Relaxed structures from a DFT study of a regular Ga-O bond near the interface of amorphous Al2O3 on β-Ga2O3(-201)

They can include metastable forms and reference structures, such as a clean host or a free molecule. Learned potentials proposed many of the starting structures, and made any amorphous part.

A reaction's end (Al48Ga60H2O162), relaxed in r2SCAN:
272
Lattice="10.5862 0 0 0.3246 10.5813 0 0 0 25.3893" pbc="T T T"
Al 0.462 9.936 0.026
Ga 5.972 8.681 0.125
Ga 3.681 6.657 0.217
Ga 9.88 2.256 0.343
Ga 7.83 0.144 0.415
Ga 1.691 4.236 0.445
O 3.38 4.856 0.824
O 5.45 6.941 0.786
O 7.607 9.077 1.035
O 0.983 2.673 1.088
O 0.399 5.516 1.071
O 4.766 9.952 1.101
O 9.593 0.47 1.177
O 3.883 1.911 1.237
O 6.206 4.02 1.159
O 8.388 6.134 1.159
O 6.654 1.433 1.262
O 2.611 7.693 1.28
O 10.49 8.493 1.305
O 1.851 10.43 1.31
O 8.811 3.388 1.401
Ga 6.46 5.882 2.019
Ga 4.344 3.76 2.084
Ga 2.081 1.6 2.226
Ga 1.042 7.187 2.241
Ga 8.694 8.024 2.181
Ga 3.216 9.275 2.163
Ga 5.071 0.792 2.416
Ga 7.272 2.898 2.479
Ga 9.384 4.948 2.473
Ga 10.846 10.112 2.625
O 4.943 5.308 3.128
O 2.768 3.208 3.161
O 7.125 7.359 3.153
O 3.32 0.385 3.294
O 5.507 2.526 3.33
O 9.897 6.718 3.253
O 7.669 4.639 3.353
O 2.076 6.03 3.42
O 4.291 8.187 3.41
O 1.493 8.833 3.402
O 0.634 1.075 3.485
O 9.263 9.446 3.451
O 6.459 10.254 3.504
O 8.331 1.765 3.591
O 10.526 3.929 3.56
Ga 3.787 6.496 3.95
Ga 5.99 8.534 4.01
Ga 7.798 0.101 4.148
Ga 10.015 2.265 4.14
Ga 1.663 4.357 4.063
Ga 9.752 6.892 5.124
Ga 3.192 0.53 5.15
Ga 5.377 2.656 5.188
Ga 7.56 4.779 5.201
Ga 1.381 8.962 5.243
O 4.895 0.967 5.71
O 7.076 3.09 5.74
O 9.267 5.215 5.717
O 0.85 7.284 5.731
O 3.068 9.44 5.744
O 4.223 3.851 5.932
O 1.494 4.493 5.925
O 6.407 5.974 5.931
O 3.665 6.612 5.855
O 8.605 8.067 5.935
O 5.861 8.718 5.89
O 7.688 0.269 5.986
O 2.062 1.725 5.959
O 9.876 2.401 5.985
O 10.793 10.176 5.971
Ga 4.853 5.392 6.935
Ga 1.903 6.239 6.941
Ga 4.101 8.36 6.931
Ga 0.503 1.145 6.979
Ga 8.108 2.036 6.997
Ga 2.68 3.262 6.97
Ga 10.294 4.149 6.972
Ga 7.052 7.499 6.95
Ga 9.232 9.598 6.978
Ga 6.256 10.491 6.963
O 2.529 7.785 7.946
O 9.321 0.794 7.985
O 6.55 1.453 7.997
O 0.92 2.912 7.989
O 8.738 3.578 8.002
O 3.105 5.03 7.973
O 0.357 5.661 7.993
O 5.276 7.132 7.959
O 7.46 9.241 7.973
O 4.717 9.899 7.972
O 1.543 0.072 8.207
O 3.726 2.199 8.199
O 5.898 4.328 8.194
O 8.089 6.429 8.194
O 10.275 8.526 8.199
Ga 3.24 0.515 8.751
Ga 5.407 2.656 8.777
Ga 7.583 4.767 8.786
Ga 9.784 6.85 8.771
Ga 1.384 8.967 8.757
Ga 9.191 0.949 9.839
Ga 0.783 3.068 9.85
Ga 2.966 5.168 9.842
Ga 5.157 7.268 9.827
Ga 7.349 9.389 9.837
O 0.304 1.379 10.395
O 2.487 3.483 10.395
O 4.661 5.596 10.4
O 6.853 7.705 10.379
O 9.047 9.842 10.363
O 5.859 0.013 10.594
O 3.115 0.654 10.612
O 8.03 2.146 10.61
O 5.289 2.793 10.641
O 10.211 4.258 10.638
O 9.667 6.988 10.633
O 3.986 8.454 10.59
O 1.249 9.103 10.616
O 7.481 4.911 10.651
O 1.818 6.354 10.652
Ga 1.348 0.302 11.618
Ga 6.475 1.554 11.626
Ga 7.894 6.65 11.637
Ga 10.098 8.773 11.614
Ga 4.627 10 11.598
Ga 3.524 2.428 11.657
Ga 8.658 3.676 11.657
Ga 5.681 4.541 11.68
Ga 0.252 5.787 11.691
Ga 2.45 7.884 11.651
O 8.526 8.268 12.532
O 1.982 1.823 12.632
O 6.278 6.085 12.623
O 10.704 10.31 12.613
O 4.727 1.192 12.701
O 6.924 3.32 12.727
O 4.121 3.971 12.658
O 2.857 9.622 12.652
O 7.517 0.496 12.818
O 9.708 2.601 12.829
O 9.094 5.456 12.801
O 0.674 7.545 12.771
O 5.637 8.948 12.809
O 1.293 4.693 12.851
O 3.447 6.861 12.949
Ga 9.219 0.919 13.346
Ga 0.819 3.014 13.389
Ga 7.339 9.406 13.368
Ga 2.963 5.161 13.458
Ga 5.146 7.289 13.464
H 7.285 7.432 13.722
H 7.028 7.695 14.352
Al 2.784 9.731 14.423
Al 4.663 1.208 14.506
Al 6.881 3.376 14.527
Al 9.16 5.449 14.642
Al 0.562 7.631 14.588
O 4.438 10.152 14.938
O 6.288 1.76 14.998
O 1.284 0.238 15.139
O 8.546 3.827 15.083
O 0.213 5.96 15.112
O 2.161 8.233 15.15
O 9.082 0.97 15.185
O 0.733 2.905 15.216
O 5.678 4.524 15.234
O 7.243 9.536 15.238
O 3.517 2.3 15.346
O 2.888 5.039 15.267
O 5.313 7.349 15.346
O 9.979 8.727 15.405
O 8.075 6.549 15.527
Al 1.852 1.706 16.003
Al 6.41 6.044 16.009
Al 7.297 0.658 16.107
Al 4.06 3.877 16.103
Al 9.64 2.708 16.221
Al 5.557 9.061 16.172
Al 10.502 10.342 16.164
Al 1.37 5.155 16.45
Al 8.498 8.287 16.509
Al 2.342 8.308 16.956
O 5.641 0.126 17.073
O 0.102 1.365 17.123
O 7.969 2.218 17.097
O 10.485 4.168 17.181
O 8.729 10.171 17.232
O 6.757 8.078 17.346
O 3.947 9.05 17.261
O 2.649 4.168 17.434
O 1.516 6.779 17.35
O 1.041 9.453 17.448
O 2.599 1.034 17.545
O 6.856 5.229 17.5
O 5.076 3.461 17.666
O 9.328 7.187 17.77
Al 4.088 0.144 17.923
Al 6.963 3.382 18.116
Al 1.072 0.421 18.288
Al 8.204 5.926 18.385
Al 3.812 4.098 18.727
Al 0.353 7.406 18.719
Al 7.8 0.544 18.809
Al 10.235 4.095 18.916
O 8.483 4.238 18.986
Al 6.629 8.268 19.124
O 6.623 1.903 19.194
O 10.734 5.726 19.568
O 2.104 7.895 19.634
O 4.361 0.436 19.674
O 4.177 5.548 19.662
O 7.48 6.803 19.739
O 4.923 8.333 19.713
O 7.551 9.633 19.703
O 9.154 0.682 19.881
O 0.475 2.86 19.859
O 10.309 8.579 19.938
O 1.175 0.162 19.958
O 3.489 2.93 20.012
Al 3.612 7.163 20.113
Al 5.207 2.054 20.291
Al 1.943 3.058 20.83
Al 4.41 9.703 20.8
Al 10.533 1.268 20.902
Al 1.234 9.1 20.86
Al 9.059 9.602 20.865
O 5.817 3.711 20.976
Al 5.035 5.29 21.343
Al 0.334 5.807 21.317
Al 7.989 6.494 21.408
O 1.669 4.645 21.684
O 9.243 5.235 21.843
O 4.092 6.854 21.8
O 2.914 9.419 21.777
O 8.645 8.033 21.933
O 10.602 10.239 21.924
O 5.389 1.467 21.988
O 1.575 1.812 21.962
O 0.908 7.313 22.01
O 6.411 6.229 22.089
O 5.547 9.307 22.086
O 9.499 2.207 22.235
O 8.144 10.553 22.314
Al 6.161 0.061 22.748
Al 5.611 3.13 22.769
O 4.296 4.404 22.774
Al 5.484 7.634 22.83
Al 8.894 3.731 22.897
Al 9.261 0.644 23.213
Al 2.655 4.75 23.18
O 7.197 3.7 23.496
Al 3.104 9.403 23.565
Al 1.741 1.711 23.684
Al 0.98 7.363 23.742
Al 8.627 8.285 23.682
O 6.918 7.957 23.998
O 3.058 0.523 24.108
O 2.068 3.397 24.16
O 2.195 6.124 24.223
O 9.866 7.035 24.245
O 4.268 8.15 24.191
O 1.525 8.946 24.266
O 0.238 1.023 24.361
O 5.276 2.415 24.415
O 9.76 4.138 24.409
O 9.412 9.725 24.403
O 6.204 10.493 24.504
O 8.261 1.668 24.676
Al 4.494 0.967 25.147
Al 6.825 2.88 25.151
Al 9.583 5.649 25.297

A reaction's end (Al48Ga60H2O162), relaxed in r2SCAN:
272
Lattice="10.5862 0 0 0.3246 10.5813 0 0 0 25.3893" pbc="T T T"
Al 0.465 9.933 0.025
Ga 5.973 8.677 0.124
Ga 3.682 6.655 0.214
Ga 9.881 2.253 0.343
Ga 7.831 0.14 0.414
Ga 1.693 4.233 0.441
O 3.382 4.853 0.822
O 5.451 6.937 0.786
O 7.608 9.073 1.037
O 0.986 2.669 1.085
O 0.402 5.513 1.07
O 4.768 9.947 1.101
O 9.594 0.466 1.177
O 3.885 1.906 1.235
O 6.207 4.015 1.159
O 8.39 6.129 1.16
O 6.654 1.427 1.263
O 2.614 7.689 1.28
O 10.492 8.488 1.306
O 1.853 10.426 1.309
O 8.812 3.382 1.404
Ga 6.459 5.877 2.02
Ga 4.345 3.755 2.081
Ga 2.082 1.595 2.224
Ga 1.044 7.181 2.239
Ga 8.695 8.018 2.181
Ga 3.217 9.27 2.162
Ga 5.073 0.783 2.414
Ga 7.272 2.891 2.479
Ga 9.382 4.943 2.474
Ga 10.846 10.107 2.624
O 4.944 5.301 3.129
O 2.769 3.202 3.158
O 7.126 7.352 3.155
O 3.32 0.378 3.292
O 5.507 2.517 3.33
O 9.898 6.711 3.254
O 7.668 4.631 3.357
O 2.079 6.026 3.42
O 4.293 8.181 3.413
O 1.495 8.829 3.401
O 0.633 1.071 3.483
O 9.264 9.437 3.454
O 6.458 10.245 3.506
O 8.329 1.757 3.592
O 10.525 3.925 3.559
Ga 3.789 6.489 3.953
Ga 5.992 8.525 4.014
Ga 7.798 0.093 4.147
Ga 10.012 2.261 4.137
Ga 1.664 4.352 4.057
Ga 3.194 0.518 5.148
Ga 9.756 6.884 5.123
Ga 5.378 2.643 5.186
Ga 7.559 4.768 5.207
Ga 1.384 8.956 5.241
O 4.896 0.953 5.711
O 7.074 3.079 5.745
O 9.266 5.208 5.72
O 0.853 7.278 5.729
O 3.072 9.429 5.746
O 2.062 1.718 5.946
O 4.234 3.84 5.937
O 1.5 4.488 5.917
O 6.411 5.96 5.947
O 3.674 6.602 5.86
O 8.608 8.048 5.948
O 5.864 8.7 5.897
O 7.685 0.253 5.986
O 9.865 2.398 5.982
O 10.792 10.168 5.968
Ga 4.861 5.376 6.949
Ga 1.911 6.228 6.931
Ga 4.107 8.344 6.935
Ga 0.5 1.142 6.97
Ga 8.106 2.032 7.002
Ga 2.68 3.252 6.959
Ga 10.285 4.142 6.972
Ga 7.058 7.48 6.967
Ga 9.232 9.591 6.977
Ga 6.258 10.472 6.96
O 2.533 7.774 7.944
O 9.318 0.792 7.98
O 6.554 1.429 7.999
O 0.915 2.903 7.966
O 8.726 3.576 8.018
O 3.11 5.018 7.966
O 0.364 5.652 7.983
O 5.283 7.117 7.982
O 7.462 9.222 7.98
O 4.721 9.883 7.974
O 1.545 0.067 8.191
O 3.729 2.185 8.184
O 5.907 4.316 8.222
O 8.087 6.412 8.23
O 10.277 8.517 8.195
Ga 3.242 0.504 8.738
Ga 1.385 8.964 8.736
Ga 5.41 2.635 8.764
Ga 9.794 6.838 8.76
Ga 7.582 4.755 8.855
Ga 9.177 0.965 9.835
Ga 0.759 3.062 9.824
Ga 2.953 5.142 9.831
Ga 7.358 9.378 9.842
Ga 5.172 7.235 9.854
O 0.3 1.371 10.371
O 2.47 3.451 10.357
O 4.645 5.563 10.414
O 6.862 7.699 10.424
O 9.057 9.848 10.352
O 3.116 0.625 10.601
O 8.013 2.154 10.622
O 5.281 2.736 10.63
O 10.183 4.258 10.584
O 1.804 6.34 10.62
O 9.698 7.006 10.626
O 4.001 8.415 10.626
O 1.267 9.113 10.598
O 6.181 10.555 10.612
O 7.423 4.953 10.738
Ga 1.355 0.301 11.597
Ga 6.476 1.513 11.643
Ga 3.477 2.351 11.622
Ga 8.054 6.754 11.618
Ga 2.416 7.872 11.638
Ga 10.15 8.827 11.621
Ga 4.641 9.96 11.633
Ga 8.658 3.692 11.688
Ga 5.594 4.421 11.664
Ga 0.285 5.747 11.69
O 1.963 1.783 12.635
O 4.038 3.828 12.635
O 8.655 8.371 12.602
O 10.748 10.338 12.619
O 4.723 1.125 12.697
O 6.907 3.315 12.747
O 2.88 9.614 12.655
O 7.495 0.457 12.841
O 9.701 2.567 12.814
O 1.325 4.642 12.822
O 9.256 5.345 12.779
O 0.67 7.559 12.751
O 5.674 8.837 12.834
O 5.611 5.774 12.994
H 6.591 6.074 13.024
O 3.257 6.875 13.006
H 7.439 6.71 13.056
Ga 9.203 0.893 13.342
Ga 0.805 2.989 13.381
Ga 2.987 5.097 13.446
Ga 7.362 9.334 13.408
Ga 4.893 7.369 13.6
Al 2.767 9.761 14.424
Al 4.66 1.192 14.503
Al 6.884 3.354 14.554
Al 9.175 5.472 14.598
Al 0.571 7.649 14.57
O 4.439 10.131 14.93
O 6.289 1.73 14.987
O 8.551 3.859 15.069
O 0.219 5.981 15.109
O 1.279 0.258 15.151
O 9.076 0.97 15.181
O 0.733 2.917 15.212
O 2.164 8.259 15.157
O 5.689 4.467 15.303
O 2.911 5.027 15.262
O 8.016 6.633 15.339
O 7.256 9.468 15.254
O 3.526 2.287 15.362
O 5.302 7.37 15.393
O 9.99 8.745 15.399
Al 1.849 1.723 16.014
Al 6.424 6.044 15.955
Al 7.304 0.665 16.111
Al 4.075 3.867 16.12
Al 9.64 2.731 16.211
Al 5.566 9.056 16.201
Al 10.493 10.352 16.172
Al 1.381 5.163 16.439
Al 8.466 8.281 16.431
Al 2.341 8.324 16.962
O 5.64 0.131 17.063
O 0.097 1.379 17.127
O 7.963 2.257 17.057
O 10.49 4.18 17.177
O 8.721 10.198 17.235
O 1.523 6.787 17.345
O 3.945 9.065 17.276
O 2.657 4.169 17.436
O 6.912 5.249 17.444
O 6.763 8.084 17.355
O 1.034 9.461 17.456
O 2.594 1.046 17.555
O 5.091 3.475 17.704
O 9.32 7.181 17.709
Al 4.086 0.157 17.922
Al 6.974 3.394 18.103
Al 1.066 0.432 18.292
Al 8.221 5.933 18.379
Al 3.81 4.106 18.739
Al 0.338 7.415 18.69
Al 7.802 0.527 18.821
Al 10.234 4.096 18.911
O 8.482 4.24 18.986
Al 6.637 8.263 19.126
O 6.641 1.9 19.184
O 10.718 5.737 19.556
O 2.107 7.899 19.631
O 4.371 0.441 19.671
O 4.177 5.555 19.668
O 7.496 6.801 19.735
O 4.931 8.332 19.72
O 7.552 9.627 19.716
O 9.158 0.677 19.886
O 0.474 2.862 19.857
O 10.304 8.574 19.927
O 1.175 0.163 19.96
O 3.49 2.933 20.02
Al 3.613 7.17 20.118
Al 5.222 2.06 20.281
Al 1.941 3.058 20.829
Al 4.416 9.708 20.798
Al 10.534 1.265 20.905
Al 1.236 9.095 20.851
Al 9.063 9.596 20.87
O 5.823 3.714 20.974
Al 5.036 5.292 21.343
Al 0.334 5.813 21.305
Al 7.994 6.489 21.406
O 1.668 4.649 21.677
O 9.248 5.232 21.842
O 4.092 6.855 21.806
O 2.918 9.42 21.772
O 8.65 8.027 21.934
O 10.604 10.232 21.925
O 5.401 1.469 21.981
O 1.572 1.813 21.962
O 0.91 7.315 22.005
O 6.413 6.232 22.083
O 5.546 9.311 22.089
O 9.5 2.203 22.237
O 8.148 10.546 22.319
Al 6.165 0.063 22.748
Al 5.615 3.13 22.765
O 4.297 4.403 22.772
Al 5.486 7.635 22.829
Al 8.898 3.729 22.897
Al 9.265 0.64 23.214
Al 2.655 4.751 23.174
O 7.2 3.699 23.495
Al 3.107 9.402 23.56
Al 1.742 1.71 23.684
Al 0.982 7.362 23.736
Al 8.629 8.283 23.682
O 6.92 7.955 23.998
O 3.06 0.523 24.105
O 2.068 3.397 24.155
O 2.196 6.123 24.219
O 9.869 7.033 24.244
O 4.271 8.15 24.193
O 1.528 8.944 24.264
O 0.24 1.02 24.361
O 5.279 2.413 24.412
O 9.762 4.135 24.411
O 9.415 9.721 24.406
O 6.207 10.492 24.505
O 8.263 1.665 24.677
Al 4.496 0.966 25.144
Al 6.828 2.877 25.148
Al 9.586 5.647 25.297

A reaction's end (Al48Ga60H2O162), relaxed in r2SCAN:
272
Lattice="10.5862 0 0 0.3246 10.5813 0 0 0 25.3893" pbc="T T T"
Al 0.458 9.938 0.026
Ga 5.969 8.681 0.125
Ga 3.677 6.659 0.218
Ga 9.875 2.256 0.343
Ga 7.825 0.145 0.414
Ga 1.687 4.236 0.446
O 3.375 4.857 0.825
O 5.446 6.942 0.786
O 7.603 9.078 1.037
O 0.979 2.672 1.087
O 0.395 5.517 1.071
O 4.763 9.954 1.103
O 9.588 0.47 1.177
O 3.879 1.912 1.238
O 6.201 4.022 1.161
O 8.385 6.135 1.159
O 6.65 1.435 1.264
O 2.608 7.694 1.282
O 10.487 8.493 1.306
O 1.847 10.431 1.311
O 8.804 3.389 1.399
Ga 6.455 5.883 2.021
Ga 4.34 3.761 2.085
Ga 2.076 1.601 2.227
Ga 1.038 7.188 2.242
Ga 8.69 8.024 2.181
Ga 3.212 9.277 2.163
Ga 5.067 0.792 2.418
Ga 7.267 2.898 2.48
Ga 9.378 4.948 2.473
Ga 10.842 10.113 2.626
O 4.937 5.309 3.13
O 2.762 3.209 3.161
O 7.121 7.36 3.154
O 3.315 0.385 3.295
O 5.502 2.526 3.331
O 9.892 6.717 3.254
O 7.664 4.64 3.353
O 2.071 6.031 3.421
O 4.287 8.188 3.412
O 1.489 8.833 3.404
O 0.629 1.076 3.486
O 9.26 9.445 3.453
O 6.455 10.255 3.506
O 8.328 1.766 3.59
O 10.519 3.928 3.56
Ga 3.782 6.497 3.953
Ga 5.986 8.534 4.011
Ga 7.795 0.102 4.147
Ga 10.01 2.264 4.144
Ga 1.657 4.358 4.063
Ga 9.747 6.89 5.125
Ga 3.189 0.528 5.151
Ga 5.374 2.657 5.189
Ga 7.554 4.778 5.202
Ga 1.378 8.961 5.244
O 4.891 0.967 5.71
O 7.073 3.088 5.741
O 9.261 5.213 5.718
O 0.844 7.285 5.733
O 3.064 9.439 5.748
O 4.218 3.852 5.929
O 1.484 4.491 5.924
O 6.402 5.974 5.932
O 3.659 6.613 5.857
O 8.601 8.065 5.938
O 5.857 8.719 5.891
O 7.686 0.271 5.985
O 2.058 1.723 5.957
O 9.87 2.395 5.989
O 10.79 10.175 5.973
Ga 4.847 5.392 6.936
Ga 1.895 6.24 6.941
Ga 4.096 8.359 6.937
Ga 0.501 1.142 6.981
Ga 8.105 2.032 7.002
Ga 2.675 3.26 6.965
Ga 10.289 4.149 6.975
Ga 7.046 7.499 6.953
Ga 9.229 9.598 6.977
Ga 6.251 10.491 6.959
O 9.316 0.784 7.996
O 6.545 1.45 7.997
O 0.916 2.906 7.986
O 8.734 3.574 8.004
O 3.092 5.026 7.964
O 0.348 5.665 7.996
O 5.273 7.133 7.963
O 2.523 7.784 7.952
O 7.46 9.249 7.969
O 4.715 9.899 7.977
O 1.54 0.071 8.211
O 3.72 2.198 8.197
O 5.896 4.322 8.188
O 8.086 6.426 8.194
O 10.268 8.531 8.209
Ga 3.238 0.515 8.756
Ga 5.401 2.652 8.777
Ga 7.578 4.764 8.782
Ga 9.777 6.856 8.778
Ga 1.379 8.967 8.767
Ga 0.784 3.05 9.844
Ga 2.943 5.166 9.829
Ga 5.164 7.263 9.838
Ga 7.336 9.409 9.827
Ga 9.194 0.92 9.852
O 6.867 7.721 10.35
O 0.302 1.366 10.403
O 2.482 3.479 10.393
O 4.644 5.582 10.359
O 9.031 9.821 10.406
O 5.851 0.026 10.598
O 3.113 0.654 10.617
O 8.031 2.122 10.615
O 5.285 2.793 10.639
O 10.211 4.249 10.614
O 1.802 6.354 10.646
O 9.652 7.002 10.644
O 3.999 8.449 10.614
O 1.245 9.104 10.626
O 7.476 4.897 10.653
Ga 1.344 0.292 11.627
Ga 8.672 3.652 11.626
Ga 5.664 4.542 11.641
Ga 7.881 6.672 11.632
Ga 2.438 7.884 11.648
Ga 4.632 10.007 11.609
Ga 6.474 1.553 11.654
Ga 3.519 2.429 11.659
Ga 0.247 5.774 11.687
Ga 10.072 8.751 11.661
O 6.197 6.199 12.471
O 1.976 1.823 12.636
O 8.504 8.182 12.647
O 10.694 10.3 12.625
O 4.724 1.198 12.709
O 6.906 3.283 12.727
O 4.124 3.982 12.653
O 2.867 9.625 12.659
O 7.513 0.46 12.835
O 9.703 2.596 12.833
O 1.296 4.685 12.847
O 9.146 5.437 12.768
O 0.671 7.549 12.773
O 5.663 8.958 12.829
O 3.42 6.865 12.951
Ga 9.209 0.916 13.353
Ga 0.813 3.014 13.4
Ga 5.118 7.316 13.438
Ga 7.356 9.366 13.407
Ga 2.959 5.16 13.464
H 7.492 4.986 13.591
H 7.068 5.341 14.075
Al 2.793 9.742 14.429
Al 4.677 1.234 14.514
Al 6.89 3.421 14.566
Al 9.139 5.48 14.636
Al 0.569 7.636 14.589
O 4.449 10.175 14.938
O 6.305 1.782 15.014
O 1.298 0.248 15.146
O 8.593 3.827 15.141
O 0.195 5.972 15.122
O 2.172 8.239 15.149
O 9.086 0.972 15.192
O 0.75 2.911 15.227
O 7.258 9.497 15.25
O 5.648 4.559 15.294
O 2.873 5.049 15.271
O 5.334 7.397 15.28
O 3.534 2.32 15.363
O 8.036 6.694 15.388
O 10.001 8.749 15.39
Al 1.872 1.714 16.008
Al 7.317 0.666 16.109
Al 4.069 3.908 16.122
Al 6.426 6.168 16.055
Al 5.556 9.073 16.143
Al 9.661 2.716 16.238
Al 10.511 10.347 16.169
Al 8.49 8.289 16.435
Al 1.37 5.158 16.454
Al 2.347 8.31 16.953
O 5.657 0.113 17.071
O 0.112 1.365 17.131
O 7.985 2.2 17.126
O 10.505 4.168 17.203
O 3.954 9.048 17.249
O 8.731 10.162 17.222
O 1.517 6.784 17.348
O 6.717 8.011 17.316
O 2.669 4.184 17.444
O 2.612 1.033 17.549
O 6.944 5.232 17.451
O 1.048 9.452 17.453
O 5.103 3.487 17.7
O 9.323 7.189 17.728
Al 4.101 0.138 17.922
Al 6.98 3.385 18.125
Al 1.085 0.421 18.29
Al 8.245 5.921 18.399
Al 3.822 4.103 18.744
Al 0.345 7.42 18.7
Al 7.804 0.549 18.797
Al 10.241 4.09 18.931
O 8.49 4.228 19.01
Al 6.627 8.254 19.104
O 6.626 1.901 19.202
O 10.712 5.739 19.565
O 2.104 7.896 19.635
O 4.365 0.435 19.672
O 4.182 5.556 19.672
O 7.488 6.799 19.732
O 4.925 8.331 19.711
O 7.55 9.623 19.677
O 9.151 0.679 19.88
O 0.479 2.857 19.867
O 10.305 8.579 19.93
O 1.175 0.162 19.96
O 3.49 2.93 20.022
Al 3.61 7.168 20.12
Al 5.211 2.056 20.292
Al 1.944 3.058 20.839
Al 4.413 9.703 20.799
Al 10.531 1.266 20.902
Al 1.231 9.098 20.859
Al 9.053 9.603 20.855
O 5.816 3.715 20.982
Al 5.034 5.294 21.35
Al 0.329 5.817 21.314
Al 7.988 6.495 21.406
O 1.665 4.652 21.681
O 9.242 5.238 21.845
O 4.09 6.858 21.807
O 2.916 9.42 21.776
O 8.643 8.035 21.929
O 10.599 10.237 21.922
O 5.386 1.469 21.99
O 1.574 1.811 21.968
O 0.906 7.321 22.009
O 6.41 6.235 22.086
O 5.548 9.309 22.085
O 9.496 2.207 22.234
O 8.14 10.552 22.309
Al 6.159 0.064 22.748
Al 5.608 3.131 22.772
O 4.292 4.408 22.778
Al 5.484 7.638 22.832
Al 8.892 3.732 22.898
Al 9.258 0.643 23.21
Al 2.65 4.755 23.181
O 7.195 3.703 23.498
Al 3.102 9.407 23.564
Al 1.739 1.713 23.69
Al 0.978 7.367 23.741
Al 8.625 8.287 23.678
O 6.917 7.958 23.998
O 3.056 0.526 24.111
O 2.063 3.401 24.16
O 2.192 6.129 24.222
O 9.864 7.037 24.243
O 4.268 8.155 24.194
O 1.523 8.95 24.266
O 0.235 1.024 24.362
O 5.274 2.417 24.418
O 9.758 4.14 24.409
O 9.408 9.726 24.402
O 6.203 10.495 24.505
O 8.257 1.668 24.675
Al 4.493 0.969 25.149
Al 6.824 2.882 25.153
Al 9.58 5.652 25.296
